Relaxed surfaces of Tc2FeAl3 (Pmmm)

Miller indices refer to the conventional cell with roughly a = 3.0 Å, b = 3.1 Å, c = 8.4 Å. A slab's termination, or an adsorbate's site, needn't be the most stable one. Unless it was free, the lattice is the bulk crystal's, which may come from another functional.

A (110) slab (30 Al, 10 Fe and 20 Tc atoms), relaxed in r2SCAN with the first 12 atoms held:
60
Lattice="8.83 0 0 4.415 8.4359 0 0 0 23.269" pbc="T T F"
Fe 2.109 0 11.635
Fe 6.524 0 11.635
Al 4.317 1.403 11.635
Al 8.732 1.403 11.635
Tc 2.109 2.728 11.635
Tc 6.524 2.728 11.635
Al 4.317 4.218 11.635
Al 8.732 4.218 11.635
Tc 6.524 5.707 11.635
Tc 10.939 5.707 11.635
Al 4.317 7.033 11.635
Al 8.732 7.033 11.635
Al 5.043 1.398 7.028
Al 9.458 1.398 7.028
Al 5.053 4.218 7.04
Al 9.468 4.218 7.04
Al 5.043 7.038 7.028
Al 9.458 7.038 7.028
Fe 2.802 0 7.297
Fe 7.217 0 7.297
Tc 2.864 2.758 7.397
Tc 7.279 2.758 7.397
Tc 7.279 5.677 7.397
Tc 11.694 5.677 7.397
Tc 4.204 2.734 9.325
Tc 8.619 2.734 9.325
Tc 4.204 5.702 9.325
Tc 8.619 5.702 9.325
Fe 4.252 0 9.361
Fe 8.667 0 9.361
Al 2.008 1.364 9.488
Al 6.423 1.364 9.488
Al 6.403 4.218 9.549
Al 10.818 4.218 9.549
Al 6.423 7.072 9.488
Al 10.838 7.072 9.488
Al 2.23 4.218 13.72
Al 6.645 4.218 13.72
Al 2.211 1.364 13.781
Al 6.626 1.364 13.781
Al 6.626 7.072 13.781
Al 11.041 7.072 13.781
Fe 4.381 0 13.908
Fe 8.796 0 13.908
Tc 4.429 2.734 13.944
Tc 8.844 2.734 13.944
Tc 4.429 5.702 13.944
Tc 8.844 5.702 13.944
Tc 5.77 2.758 15.872
Tc 10.185 2.758 15.872
Tc 5.77 5.677 15.872
Tc 10.185 5.677 15.872
Fe 1.417 0 15.972
Fe 5.832 0 15.972
Al 3.591 1.398 16.241
Al 8.006 1.398 16.241
Al 3.581 4.218 16.229
Al 7.996 4.218 16.229
Al 8.006 7.038 16.241
Al 12.421 7.038 16.241

A (103) slab (18 Al, 6 Fe and 12 Tc atoms), relaxed in r2SCAN with the first 12 atoms held:
36
Lattice="3.1449 0 0 0 12.553 0 0 0 24.9754" pbc="T T F"
Fe 0 0 11.447
Al 1.572 2.09 11.449
Al 1.572 6.277 11.447
Tc 0 8.425 11.385
Al 1.572 10.463 11.444
Tc 0 4.128 11.508
Al 1.572 0.205 13.526
Fe 0 2.295 13.529
Al 1.572 4.385 13.531
Al 1.572 8.571 13.529
Tc 0 10.719 13.467
Tc 0 6.423 13.591
Al 1.572 1.539 6.98
Al 1.572 5.809 7.216
Al 1.572 10.062 7.169
Fe 0 7.973 7.343
Tc 0 3.613 7.435
Tc 0 12.086 7.385
Tc 0 2.128 9.185
Tc 0 6.304 9.203
Fe 0 10.462 9.312
Al 1.572 8.362 9.391
Al 1.572 12.515 9.38
Al 1.572 4.269 9.512
Al 1.572 10.579 15.463
Al 1.572 2.333 15.596
Al 1.572 6.486 15.584
Fe 0 4.385 15.663
Tc 0 0.167 15.791
Tc 0 8.544 15.773
Tc 0 11.234 17.541
Tc 0 2.762 17.59
Fe 0 6.874 17.632
Al 1.572 4.786 17.806
Al 1.572 9.039 17.76
Al 1.572 0.756 17.995
